Relaxed structures from a DFT study of an O vacancy holding one H in amorphous In-Ga-Sn oxide (In:Ga:Sn = 4:1:1)

They can include metastable forms and reference structures, such as a clean host or a free molecule. Learned potentials proposed many of the starting structures, and made any amorphous part.

A periodic cell (Ga10HIn40O94Sn10, charge +1), relaxed in r2SCAN:
155
Lattice="12.5734 0 0 0 12.5734 0 0 0 12.5734" pbc="T T T"
Sn 8.57 9.251 0.148
Sn 12.183 9.974 0.165
In 11.259 0.526 0.255
O 0.71 1.3 0.297
Ga 5.17 1.525 0.387
O 6.759 2.412 0.412
O 3.826 4.464 0.408
In 4.49 6.487 0.437
O 1.589 10.501 0.38
In 0.168 3.441 0.469
O 2.593 7.547 0.452
O 4.951 9.245 0.467
O 9.309 7.279 0.705
O 10.753 2.511 0.927
O 8.835 4.524 0.901
Ga 5.637 10.98 0.921
O 11.554 5.494 1.028
O 6.432 6.083 1.129
In 1.006 6.412 1.123
O 12.135 8.18 1.083
In 2.167 12.478 1.095
O 11.595 11.444 1.407
O 3.706 1.657 1.485
In 2.99 9.355 1.598
O 3.812 11.35 1.754
O 1.346 4.331 1.881
O 8.749 9.913 1.938
In 7.231 3.632 1.985
Sn 9.855 5.84 2.179
In 3.528 3.858 2.491
O 4.133 6.329 2.475
O 6.187 11.409 2.676
O 9.27 0.31 3.029
O 1.227 9.637 3.007
In 10.326 2.336 3.085
O 11.899 1.086 3.155
O 5.644 4.238 3.198
Sn 6.152 6.333 3.205
In 4.246 0.395 3.269
O 1.041 6.876 3.259
O 6.806 8.252 3.293
O 8.108 5.641 3.35
O 10.275 7.319 3.445
In 12.125 8.435 3.441
In 10.94 11.706 3.36
O 2.078 12.496 3.368
O 8.42 2.894 3.456
O 10.832 4.511 3.451
O 6.13 1.349 3.642
O 3.73 8.853 3.596
Sn 8.772 8.891 3.596
In 0.382 4.894 3.851
O 10.604 9.789 3.913
Sn 7.545 12.538 3.915
O 3.691 2.421 4.113
Sn 3.101 6.938 4.113
O 2.59 4.945 4.194
In 5.581 9.836 4.228
Ga 1.717 10.84 4.272
O 7.738 10.606 4.586
In 0.72 0.991 4.715
O 12.559 11.557 4.739
O 0.698 3.069 4.869
In 8.98 4.336 4.914
O 5.023 6.569 4.906
O 4.433 11.638 4.898
In 5.645 2.902 5.045
O 10.357 2.805 5.533
O 8.676 8.314 5.503
In 2.578 3.424 5.714
O 8.06 0.712 5.763
O 11.979 8.285 5.78
O 7.204 3.963 5.915
O 0.079 5.473 5.927
O 2.595 7.185 6.064
O 1.72 10.422 6.09
O 2.442 1.021 6.183
O 5.803 9.134 6.231
O 10.223 11.396 6.163
Ga 4.051 0.061 6.4
In 10.105 0.885 6.388
Sn 10.206 7.421 6.405
O 4.361 3.92 6.509
O 9.48 5.578 6.537
In 12.075 10.441 6.477
In 12.004 3.534 6.641
In 8.508 10.28 6.552
O 12.231 1.212 6.701
O 5.348 1.338 6.817
In 4.703 7.36 6.808
Sn 0.861 6.932 7.091
O 7.044 11.335 7.602
O 1.361 3.408 7.742
In 7.292 4.926 7.679
Ga 2.46 9.955 7.709
In 7.261 0.938 7.784
O 9.604 8.837 7.807
O 3.924 11.409 7.763
In 1.372 1.272 7.978
O 11.503 6.866 7.984
O 0.99 8.73 8.036
Sn 5.49 10.12 7.994
O 5.54 5.987 8.105
O 3.849 8.812 8.059
O 9.357 1.192 8.298
In 4.52 2.915 8.271
O 11.664 10.701 8.583
O 6.633 3.068 8.656
O 11.319 3.936 8.665
H 1.732 11.092 8.846
O 1.496 6.182 8.924
O 8.253 6.224 8.942
O 3.27 1.397 9.004
O 6.292 8.628 9.106
In 10.186 5.637 9.203
In 11.732 8.71 9.155
In 8.322 8.362 9.463
O 0.15 1.291 9.659
In 10.598 2.086 9.738
In 0.724 4.37 9.699
O 3.903 4.371 9.75
Ga 5.218 5.68 9.868
O 8.546 10.556 9.88
O 6.73 0.654 9.953
O 5.424 10.91 10.022
O 10.296 7.688 10.234
In 10.466 11.335 10.176
In 4.448 0.212 10.3
O 3.059 9.247 10.6
Ga 7.162 11.525 10.626
In 2.027 7.448 10.68
In 1.634 10.714 10.703
In 6.947 2.753 10.784
O 8.977 3 10.78
O 4.368 6.915 10.94
In 5.136 8.953 10.937
O 6.496 4.905 10.968
O 0.297 8.841 10.978
O 10.099 0.539 11.138
Ga 1.301 1.354 11.06
O 4.761 2.212 11.233
O 1.788 3.176 11.197
O 11.713 3.425 11.237
O 2.554 0.02 11.337
O 9.853 5.433 11.282
O 12.322 11.519 11.334
Ga 3.58 3.623 11.395
O 0.647 6.011 11.531
O 7.469 8.075 11.474
O 10.3 9.841 11.916
In 11.165 6.984 12.022
Ga 9.982 3.732 12.136
In 7.87 6.049 12.084
O 7.251 10.763 12.335
O 5.307 12.409 12.314

A periodic cell (Ga10HIn40O94Sn10, charge +1), relaxed in HSE06:
155
Lattice="12.5734 0 0 0 12.5734 0 0 0 12.5734" pbc="T T T"
Sn 8.573 9.253 0.128
In 11.288 0.537 0.214
Sn 12.188 9.983 0.163
O 0.729 1.309 0.285
Ga 5.179 1.532 0.395
O 6.752 2.437 0.417
O 3.832 4.454 0.411
O 4.937 9.275 0.449
O 1.586 10.513 0.394
In 0.175 3.453 0.463
In 4.475 6.476 0.452
O 2.6 7.549 0.493
O 9.314 7.275 0.706
O 10.774 2.508 0.914
O 8.842 4.528 0.905
Ga 5.645 10.985 0.923
O 11.54 5.504 1.03
O 6.419 6.11 1.132
In 0.99 6.434 1.139
O 12.133 8.198 1.078
In 2.184 12.486 1.092
O 11.576 11.465 1.377
O 3.718 1.645 1.493
In 2.989 9.368 1.61
O 3.803 11.357 1.765
O 1.337 4.345 1.873
O 8.679 9.882 1.923
In 7.247 3.637 1.988
Sn 9.856 5.844 2.182
In 3.539 3.878 2.497
O 4.133 6.291 2.488
O 6.183 11.404 2.681
O 1.226 9.63 3.032
O 9.258 0.31 3.054
In 10.326 2.344 3.065
O 11.884 1.097 3.175
O 5.665 4.235 3.193
Sn 6.152 6.328 3.207
In 4.24 0.395 3.277
O 8.108 5.635 3.339
O 1.027 6.874 3.27
O 6.805 8.234 3.33
In 10.94 11.722 3.331
O 8.437 2.904 3.448
O 10.84 4.514 3.443
O 10.265 7.335 3.421
In 12.114 8.441 3.449
O 2.064 12.505 3.379
O 3.744 8.82 3.577
Sn 8.769 8.893 3.586
O 6.128 1.33 3.678
O 10.594 9.807 3.848
In 0.384 4.893 3.855
Sn 7.54 12.526 3.929
O 3.707 2.438 4.101
Sn 3.102 6.927 4.114
O 2.582 4.944 4.192
In 5.579 9.83 4.23
Ga 1.679 10.859 4.278
O 7.724 10.607 4.589
In 0.703 0.997 4.724
O 12.531 11.571 4.742
O 0.706 3.072 4.872
In 8.982 4.337 4.911
O 5.015 6.559 4.904
O 4.431 11.641 4.892
In 5.653 2.901 5.047
O 10.357 2.814 5.543
O 8.703 8.351 5.489
In 2.586 3.413 5.696
O 8.061 0.691 5.774
O 11.941 8.307 5.779
O 7.206 3.97 5.914
O 0.101 5.465 5.937
O 2.589 7.167 6.063
O 1.682 10.429 6.096
O 2.445 1.025 6.185
O 5.781 9.129 6.233
O 10.217 11.404 6.189
Ga 4.053 0.056 6.4
In 10.099 0.895 6.385
Sn 10.193 7.439 6.417
O 4.357 3.881 6.512
O 9.5 5.6 6.483
In 8.508 10.287 6.546
In 12.054 10.441 6.474
In 12.004 3.534 6.637
O 12.232 1.223 6.7
O 5.357 1.321 6.833
In 4.699 7.355 6.8
Sn 0.867 6.907 7.107
O 7.043 11.31 7.613
O 1.351 3.408 7.737
In 7.275 4.918 7.681
Ga 2.457 9.936 7.691
O 3.915 11.377 7.732
In 7.262 0.913 7.786
O 9.565 8.828 7.808
In 1.379 1.288 7.969
O 11.5 6.871 7.975
O 1.001 8.697 8.03
O 3.849 8.801 8.049
Sn 5.481 10.11 7.993
O 5.548 6.006 8.111
O 9.348 1.226 8.28
In 4.533 2.898 8.275
O 11.646 10.66 8.581
O 6.631 3.074 8.665
O 11.309 3.941 8.664
O 8.281 6.225 8.886
H 1.729 11.073 8.857
O 3.284 1.388 9.002
O 1.46 6.162 8.953
O 6.286 8.653 9.139
In 10.197 5.651 9.209
In 11.759 8.69 9.16
In 8.318 8.354 9.461
O 0.17 1.321 9.652
In 10.589 2.091 9.727
In 0.713 4.332 9.679
O 3.938 4.362 9.751
Ga 5.231 5.687 9.875
O 8.554 10.55 9.894
O 6.733 0.65 9.952
O 5.401 10.922 10.016
O 10.32 7.681 10.233
In 10.474 11.304 10.182
In 4.458 0.224 10.32
O 3.04 9.22 10.604
Ga 7.152 11.51 10.611
In 2.005 7.44 10.706
In 1.643 10.707 10.709
In 6.957 2.761 10.784
O 8.987 2.971 10.806
In 5.103 8.962 10.936
Ga 1.322 1.36 11.05
O 6.53 4.917 10.955
O 4.38 6.908 10.963
O 0.306 8.858 10.977
O 10.147 0.529 11.1
O 4.769 2.213 11.242
O 1.802 3.184 11.177
O 11.728 3.444 11.236
O 2.558 0.015 11.332
O 9.842 5.432 11.275
O 12.333 11.508 11.327
Ga 3.59 3.626 11.39
O 7.511 8.062 11.466
O 0.641 6.046 11.574
O 10.307 9.838 11.925
In 11.152 6.98 12.034
Ga 9.99 3.742 12.135
In 7.87 6.054 12.107
O 7.248 10.752 12.318
O 5.315 12.418 12.327

A periodic cell (Ga10In40O95Sn10), relaxed in r2SCAN:
155
Lattice="12.5734 0 0 0 12.5734 0 0 0 12.5734" pbc="T T T"
Sn 8.524 9.165 0.186
Ga 5.143 1.445 0.309
Sn 12.196 9.965 0.254
In 11.234 0.474 0.438
O 0.703 1.275 0.374
O 6.746 2.309 0.38
O 3.817 4.462 0.383
In 4.478 6.5 0.407
O 2.564 7.525 0.412
O 4.914 9.204 0.409
O 1.594 10.482 0.383
In 0.092 3.401 0.545
O 9.277 7.19 0.705
Ga 5.629 10.934 0.896
O 8.75 4.411 0.96
O 11.535 5.427 1.003
O 12.166 8.11 1.029
O 10.744 2.432 1.134
O 6.412 6.222 1.101
In 0.998 6.349 1.09
In 2.198 12.44 1.068
O 3.709 1.603 1.44
In 2.986 9.332 1.559
O 11.583 11.367 1.58
O 3.854 11.323 1.742
O 1.348 4.292 1.888
O 8.8 9.839 1.956
In 7.251 3.244 2.112
Sn 9.835 5.742 2.181
O 4.124 6.245 2.447
In 3.573 3.877 2.477
O 6.248 11.365 2.621
O 1.241 9.567 3.011
O 9.302 0.259 3.208
In 4.318 0.414 3.219
O 5.714 4.211 3.161
Sn 6.191 6.279 3.171
O 1.088 6.812 3.218
In 10.434 2.262 3.257
O 10.282 7.283 3.343
O 6.823 8.216 3.288
O 11.923 0.904 3.405
O 6.272 1.465 3.415
O 8.148 5.656 3.413
O 2.168 12.413 3.38
O 10.896 4.49 3.501
In 12.147 8.356 3.477
O 3.783 8.835 3.519
O 8.556 2.901 3.595
Sn 8.795 8.8 3.596
In 10.962 11.603 3.63
In 0.439 4.845 3.902
O 10.616 9.678 4.018
Sn 7.486 12.487 3.958
O 3.764 2.398 4.077
Sn 3.134 6.912 4.073
O 2.629 4.899 4.197
In 5.631 9.817 4.203
Ga 1.854 10.711 4.275
O 7.799 10.556 4.59
In 0.873 0.856 4.8
O 0.709 2.951 4.909
O 5.043 6.571 4.878
O 5.073 11.902 4.876
In 9.032 4.383 4.975
O 0.225 11.328 5.022
In 5.682 2.868 5.074
O 8.68 8.23 5.51
O 10.452 2.83 5.644
O 12.027 7.842 5.581
In 2.597 3.368 5.713
O 7.976 0.764 5.779
O 2.8 10.734 5.83
O 7.221 3.999 5.924
O 0.362 5.308 6.02
O 2.614 7.295 5.99
O 10.277 11.5 6.113
O 2.542 1.051 6.2
O 5.81 9.143 6.212
Ga 4.094 12.53 6.33
In 9.999 0.964 6.41
Sn 10.246 7.394 6.392
O 4.364 3.951 6.485
In 8.623 10.253 6.522
O 9.599 5.531 6.606
In 12.099 3.513 6.744
O 12.272 0.893 6.791
O 5.348 1.392 6.791
In 4.684 7.412 6.788
Sn 0.849 7.028 6.971
In 12.204 11.237 7.028
Ga 2.473 10.076 7.529
O 7.178 11.28 7.622
In 7.229 4.921 7.713
O 0.846 8.999 7.659
In 7.205 0.893 7.808
O 1.413 3.284 7.792
O 9.627 8.807 7.799
O 4.202 11.636 7.938
O 11.554 6.878 7.985
O 3.826 8.93 8.017
Sn 5.557 10.137 7.982
In 1.465 1.092 8.079
O 5.468 5.996 8.096
In 4.49 2.919 8.236
O 9.326 1.255 8.338
O 1.477 11.455 8.425
O 6.579 3.085 8.672
O 11.448 3.968 8.772
O 1.564 6.369 8.831
O 11.363 10.735 8.82
O 8.258 6.196 8.931
O 3.272 1.489 9.081
O 6.266 8.571 9.058
In 11.682 8.725 9.078
In 10.206 5.617 9.209
In 8.297 8.331 9.466
In 0.932 4.475 9.597
O 0.09 1.267 9.7
O 3.775 4.383 9.744
In 10.599 2.035 9.84
O 6.697 0.621 9.947
Ga 5.114 5.678 9.85
O 8.47 10.489 10.001
O 5.461 10.844 10.054
In 4.398 0.126 10.176
O 10.291 7.65 10.214
O 2.967 9.376 10.519
In 1.467 10.805 10.548
In 10.318 11.297 10.471
In 1.983 7.54 10.686
Ga 7.104 11.514 10.719
In 6.891 2.74 10.773
O 8.914 2.968 10.795
O 4.274 6.942 10.9
O 0.274 8.923 10.869
In 5.037 8.949 10.869
O 6.395 4.908 10.958
Ga 1.212 1.379 11.114
O 4.734 2.196 11.209
O 1.715 3.203 11.216
O 2.484 0.021 11.284
O 10.02 0.549 11.335
O 9.794 5.38 11.298
O 11.569 3.273 11.391
Ga 3.536 3.582 11.393
O 0.621 6.021 11.444
O 7.458 8.028 11.463
O 12.253 11.544 11.486
In 11.108 6.948 12.021
O 10.3 9.736 12.017
In 7.822 5.986 12.093
Ga 9.897 3.667 12.191
O 5.282 12.333 12.228
O 7.267 10.743 12.418

A periodic cell (Ga10In40O95Sn10), relaxed in HSE06:
155
Lattice="12.5734 0 0 0 12.5734 0 0 0 12.5734" pbc="T T T"
Sn 8.534 9.173 0.174
Ga 5.147 1.452 0.315
Sn 12.203 9.974 0.251
In 11.26 0.484 0.397
O 0.722 1.286 0.359
O 6.735 2.333 0.389
O 3.822 4.448 0.384
In 4.46 6.486 0.418
O 2.569 7.525 0.442
O 4.896 9.236 0.39
O 1.591 10.491 0.405
In 0.081 3.409 0.55
O 9.284 7.187 0.716
Ga 5.632 10.939 0.899
O 8.761 4.413 0.969
O 11.522 5.433 1.004
O 12.163 8.126 1.017
O 10.763 2.416 1.134
O 6.395 6.248 1.107
In 0.982 6.368 1.099
In 2.208 12.444 1.065
O 3.717 1.589 1.447
In 2.986 9.341 1.569
O 11.578 11.391 1.552
O 3.847 11.332 1.753
O 1.335 4.307 1.876
O 8.756 9.815 1.95
In 7.26 3.247 2.116
Sn 9.84 5.747 2.187
In 3.586 3.895 2.485
O 4.122 6.209 2.456
O 6.246 11.351 2.63
O 1.243 9.557 3.038
O 9.289 0.256 3.219
In 4.306 0.417 3.228
In 10.429 2.265 3.24
O 5.734 4.211 3.158
Sn 6.195 6.276 3.173
O 1.081 6.808 3.224
O 10.283 7.293 3.334
O 6.835 8.197 3.327
O 11.899 0.911 3.446
O 6.273 1.449 3.439
O 8.152 5.651 3.405
O 2.148 12.427 3.384
O 10.904 4.486 3.489
In 12.148 8.357 3.501
O 3.805 8.796 3.494
O 8.565 2.905 3.588
Sn 8.803 8.8 3.591
In 10.956 11.615 3.596
In 0.44 4.842 3.903
O 10.62 9.696 3.971
Sn 7.483 12.475 3.96
O 3.784 2.413 4.068
Sn 3.135 6.901 4.069
O 2.619 4.893 4.194
In 5.634 9.806 4.205
Ga 1.822 10.733 4.283
O 7.791 10.558 4.596
In 0.859 0.862 4.814
O 0.72 2.955 4.914
O 5.035 6.563 4.872
O 5.039 11.892 4.866
In 9.029 4.381 4.97
O 0.203 11.346 5.036
In 5.695 2.856 5.081
O 8.719 8.267 5.504
O 12.016 7.848 5.595
O 10.455 2.833 5.654
In 2.608 3.353 5.697
O 7.97 0.742 5.785
O 2.773 10.71 5.824
O 7.225 3.998 5.929
O 0.349 5.314 6.016
O 2.609 7.264 5.986
O 10.264 11.514 6.142
O 2.545 1.046 6.197
O 5.791 9.135 6.212
Ga 4.1 12.53 6.334
In 9.984 0.976 6.401
Sn 10.243 7.4 6.405
O 4.364 3.914 6.487
In 8.629 10.258 6.52
O 9.623 5.543 6.555
In 12.096 3.525 6.738
O 12.278 0.897 6.8
O 5.367 1.38 6.799
In 4.672 7.408 6.776
Sn 0.843 7.019 6.973
In 12.184 11.277 7.039
Ga 2.464 10.06 7.519
O 7.176 11.253 7.628
In 7.215 4.918 7.713
O 0.863 8.959 7.682
In 7.211 0.861 7.811
O 1.402 3.276 7.778
O 9.609 8.801 7.805
O 4.205 11.614 7.92
O 11.547 6.882 7.985
O 3.827 8.924 8.007
Sn 5.55 10.123 7.98
In 1.474 1.094 8.074
O 5.48 6.02 8.098
In 4.508 2.907 8.239
O 9.325 1.276 8.326
O 1.469 11.446 8.415
O 6.577 3.098 8.685
O 11.447 3.984 8.773
O 1.534 6.345 8.845
O 11.363 10.715 8.816
O 8.287 6.203 8.871
O 3.291 1.476 9.065
O 6.262 8.598 9.097
In 11.693 8.715 9.078
In 10.214 5.632 9.22
In 8.296 8.327 9.466
In 0.926 4.45 9.566
O 0.103 1.289 9.694
O 3.818 4.378 9.741
In 10.596 2.037 9.837
O 6.697 0.615 9.943
Ga 5.13 5.692 9.856
O 8.476 10.487 10.012
O 5.438 10.855 10.056
In 4.406 0.137 10.19
O 10.309 7.648 10.22
O 2.937 9.354 10.511
In 1.464 10.805 10.532
In 10.327 11.276 10.467
In 1.953 7.534 10.696
Ga 7.095 11.498 10.711
In 6.896 2.752 10.774
O 8.915 2.94 10.819
O 4.281 6.94 10.918
O 0.275 8.939 10.863
In 4.989 8.964 10.865
O 6.427 4.927 10.952
Ga 1.228 1.389 11.104
O 4.739 2.197 11.214
O 1.727 3.214 11.178
O 2.483 0.016 11.267
O 10.06 0.535 11.302
O 9.777 5.384 11.293
O 11.565 3.274 11.401
Ga 3.544 3.589 11.383
O 0.61 6.052 11.478
O 7.511 8.018 11.463
O 12.266 11.534 11.475
In 11.097 6.945 12.032
O 10.305 9.75 12.028
In 7.821 5.997 12.123
Ga 9.895 3.681 12.187
O 5.288 12.342 12.239
O 7.264 10.734 12.409

A periodic cell (Ga10HIn40O94Sn10, charge +1), relaxed in r2SCAN:
155
Lattice="12.5734 0 0 0 12.5734 0 0 0 12.5734" pbc="T T T"
Sn 12.283 9.96 0.112
Sn 8.54 9.262 0.223
O 0.715 1.328 0.265
In 0.302 3.577 0.321
O 1.654 10.502 0.319
Ga 5.199 1.55 0.371
O 6.795 2.426 0.399
O 3.835 4.429 0.4
In 11.272 0.695 0.511
In 4.479 6.448 0.468
O 2.617 7.543 0.513
O 4.966 9.269 0.488
O 9.281 7.323 0.722
O 8.846 4.589 0.889
O 10.808 2.696 0.962
O 11.553 5.624 0.988
Ga 5.621 11.001 0.952
In 1.003 6.446 1.149
In 2.165 12.485 1.064
O 6.433 6.047 1.15
O 12.189 8.265 1.196
O 11.664 11.439 1.34
O 3.752 1.691 1.473
In 2.998 9.376 1.604
O 3.828 11.384 1.756
In 7.242 3.692 1.945
O 1.343 4.357 1.902
O 8.85 9.941 2.003
Sn 9.871 5.885 2.186
In 3.531 3.875 2.498
O 4.138 6.242 2.505
O 6.188 11.363 2.735
O 9.302 0.304 3.033
O 11.879 1.095 2.981
In 10.34 2.399 3.12
O 1.362 9.707 3.121
O 5.676 4.219 3.222
Sn 6.159 6.323 3.236
O 2.048 0.037 3.267
In 4.208 0.433 3.252
O 1.07 6.904 3.289
O 6.856 8.236 3.292
In 10.983 11.68 3.29
O 8.401 2.894 3.423
O 8.128 5.661 3.365
O 10.303 7.373 3.438
In 12.203 8.498 3.421
O 10.837 4.563 3.451
O 3.815 8.78 3.542
Sn 8.816 8.893 3.647
O 6.102 1.26 3.737
In 0.387 4.923 3.858
Sn 7.584 12.515 3.927
O 10.674 9.814 4.034
O 3.689 2.439 4.106
Sn 3.111 6.926 4.128
O 2.58 4.947 4.231
In 5.59 9.789 4.203
Ga 1.956 10.95 4.346
In 0.688 1.033 4.616
O 7.76 10.592 4.623
O 0.049 11.614 4.661
O 0.67 3.081 4.842
O 4.015 11.529 4.832
In 8.957 4.336 4.903
O 5.035 6.576 4.938
In 5.638 2.89 5.045
O 10.353 2.786 5.469
O 8.677 8.315 5.552
In 2.562 3.411 5.718
O 8.094 0.673 5.785
O 11.99 8.223 5.783
O 7.207 3.93 5.92
O 0.079 5.467 5.944
O 2.408 1.057 6.142
O 2.579 7.214 6.076
O 5.731 9.172 6.225
O 1.661 10.47 6.176
O 10.26 11.393 6.224
In 12.068 10.374 6.27
Ga 3.98 0.057 6.371
In 10.12 0.886 6.423
Sn 10.2 7.403 6.438
O 4.359 3.905 6.504
O 9.48 5.559 6.523
In 11.985 3.534 6.628
In 8.527 10.305 6.591
O 12.219 1.242 6.669
O 5.333 1.287 6.76
In 4.656 7.392 6.838
Sn 0.836 6.95 7.097
O 7.028 11.324 7.617
O 1.356 3.395 7.733
In 7.26 4.927 7.662
In 7.25 0.926 7.783
O 9.664 8.885 7.831
Ga 2.378 10.029 7.834
O 3.904 11.461 7.783
In 1.361 1.259 7.951
O 11.47 6.841 8.016
Sn 5.446 10.14 8.007
O 5.519 6 8.105
O 0.875 8.77 8.057
O 3.794 8.857 8.086
O 9.352 1.184 8.332
In 4.512 2.911 8.264
O 6.626 3.047 8.638
O 11.298 3.912 8.639
O 11.551 10.785 8.604
O 1.462 6.196 8.924
O 8.238 6.232 8.9
H 12.37 11.2 8.932
O 3.265 1.402 8.98
O 6.262 8.633 9.096
In 10.154 5.6 9.207
In 11.672 8.682 9.193
In 8.279 8.376 9.463
O 0.126 1.195 9.63
In 0.739 4.354 9.671
O 3.906 4.373 9.741
In 10.616 2.059 9.769
Ga 5.231 5.668 9.871
O 8.496 10.583 9.933
O 6.725 0.649 9.954
O 5.381 10.898 10.059
O 10.164 7.729 10.22
In 4.453 0.246 10.286
In 10.355 11.319 10.426
In 1.818 10.788 10.488
In 2.02 7.33 10.741
O 3.014 9.127 10.71
Ga 7.091 11.533 10.699
In 6.975 2.758 10.771
O 9.009 3.019 10.789
O 6.539 4.905 10.945
Ga 1.276 1.308 11.034
O 4.403 6.878 10.978
In 5.114 8.922 10.964
O 1.811 3.104 11.131
O 0.102 8.435 11.101
O 12.393 11.267 11.127
O 4.792 2.226 11.212
O 11.729 3.436 11.18
O 10.238 0.58 11.301
O 9.887 5.481 11.288
O 2.594 0.055 11.373
Ga 3.576 3.611 11.378
O 7.426 8.11 11.51
O 0.908 5.715 11.619
In 11.108 7.12 12.034
O 10.303 9.788 11.996
Ga 10.019 3.785 12.135
In 7.863 6.077 12.086
O 5.362 12.424 12.309
O 7.28 10.804 12.417

A periodic cell (Ga10HIn40O94Sn10, charge +1), relaxed in HSE06:
155
Lattice="12.5734 0 0 0 12.5734 0 0 0 12.5734" pbc="T T T"
Sn 12.306 9.962 0.132
O 0.742 1.336 0.247
Sn 8.524 9.278 0.218
In 0.359 3.618 0.27
Ga 5.205 1.572 0.376
O 6.788 2.462 0.397
O 3.848 4.41 0.405
O 1.646 10.519 0.386
In 11.303 0.741 0.501
In 4.449 6.433 0.484
O 4.949 9.311 0.469
O 2.624 7.552 0.572
O 9.251 7.332 0.744
O 10.835 2.724 0.944
O 8.854 4.606 0.89
O 11.537 5.68 0.945
Ga 5.617 11.018 0.961
In 0.981 6.472 1.147
In 2.181 12.494 1.062
O 6.41 6.063 1.153
O 12.202 8.298 1.228
O 11.619 11.462 1.295
O 3.765 1.696 1.483
In 3 9.393 1.628
O 3.831 11.406 1.774
In 7.262 3.701 1.946
O 1.331 4.373 1.897
O 8.814 9.932 2.002
Sn 9.879 5.893 2.183
In 3.539 3.887 2.505
O 4.141 6.201 2.521
O 6.189 11.334 2.754
O 11.861 1.106 2.963
O 9.29 0.301 3.072
In 10.35 2.424 3.103
O 5.702 4.212 3.223
Sn 6.162 6.311 3.238
O 1.389 9.699 3.187
O 2.029 0.065 3.26
In 4.19 0.445 3.263
O 1.07 6.899 3.295
O 6.874 8.209 3.31
In 10.978 11.692 3.253
O 8.422 2.907 3.41
O 10.86 4.575 3.423
O 8.134 5.656 3.352
O 10.309 7.391 3.406
In 12.217 8.504 3.434
O 3.848 8.743 3.52
Sn 8.833 8.888 3.635
O 6.093 1.226 3.775
In 0.398 4.923 3.855
Sn 7.578 12.493 3.946
O 10.685 9.831 4.005
O 3.706 2.456 4.103
Sn 3.112 6.915 4.124
O 2.578 4.942 4.234
In 5.611 9.751 4.19
Ga 1.955 10.986 4.369
In 0.664 1.048 4.602
O 7.759 10.583 4.63
O 0.029 11.641 4.645
O 0.675 3.084 4.842
O 3.957 11.547 4.828
In 8.953 4.339 4.896
O 5.032 6.576 4.935
In 5.644 2.883 5.05
O 10.355 2.795 5.454
O 8.704 8.332 5.528
In 2.564 3.402 5.71
O 8.091 0.653 5.799
O 11.961 8.234 5.796
O 7.204 3.942 5.916
O 0.107 5.458 5.95
O 2.403 1.071 6.146
O 2.572 7.201 6.07
O 5.71 9.173 6.22
In 12.038 10.38 6.226
O 1.607 10.499 6.199
O 10.256 11.404 6.255
Ga 3.973 0.067 6.374
In 10.111 0.9 6.417
O 4.353 3.866 6.513
O 9.524 5.568 6.466
Sn 10.184 7.415 6.456
In 11.977 3.54 6.622
In 8.531 10.303 6.584
O 12.209 1.26 6.66
O 5.343 1.274 6.769
In 4.641 7.398 6.829
Sn 0.833 6.934 7.103
O 7.039 11.295 7.637
O 1.341 3.39 7.731
In 7.224 4.916 7.664
O 3.918 11.442 7.749
In 7.251 0.898 7.789
O 9.606 8.872 7.825
Ga 2.364 10.029 7.829
In 1.353 1.267 7.939
O 11.46 6.84 8.012
Sn 5.441 10.135 8.002
O 5.515 6.025 8.108
O 0.894 8.72 8.07
O 3.791 8.862 8.079
O 9.345 1.225 8.314
In 4.517 2.892 8.273
O 6.618 3.05 8.648
O 11.282 3.914 8.632
O 11.526 10.72 8.62
O 8.257 6.232 8.825
O 1.424 6.169 8.941
H 12.351 11.137 8.915
O 3.277 1.382 8.972
O 6.247 8.661 9.133
In 10.151 5.607 9.206
In 11.706 8.646 9.207
In 8.263 8.372 9.461
O 0.142 1.199 9.623
In 0.733 4.323 9.654
O 3.936 4.37 9.74
In 10.613 2.057 9.765
Ga 5.237 5.682 9.876
O 6.73 0.647 9.956
O 8.509 10.579 9.972
O 5.362 10.913 10.061
O 10.154 7.736 10.193
In 4.462 0.258 10.309
In 1.825 10.793 10.406
In 10.373 11.275 10.456
O 2.957 9.101 10.738
Ga 7.085 11.523 10.694
In 6.989 2.771 10.77
O 9.025 2.988 10.825
In 2.001 7.298 10.753
O 6.571 4.922 10.92
Ga 1.297 1.294 11.019
O 4.413 6.878 11.001
In 5.048 8.941 10.961
O 1.833 3.082 11.096
O 0.077 8.347 11.134
O 12.417 11.173 11.103
O 4.798 2.233 11.214
O 11.749 3.468 11.162
O 10.32 0.556 11.275
O 9.861 5.499 11.276
O 2.594 0.025 11.362
Ga 3.58 3.62 11.372
O 7.455 8.109 11.513
O 1.045 5.64 11.669
In 11.02 7.186 12.05
O 10.315 9.737 12.02
Ga 10.037 3.815 12.132
In 7.843 6.089 12.113
O 5.367 12.446 12.327
O 7.277 10.817 12.419
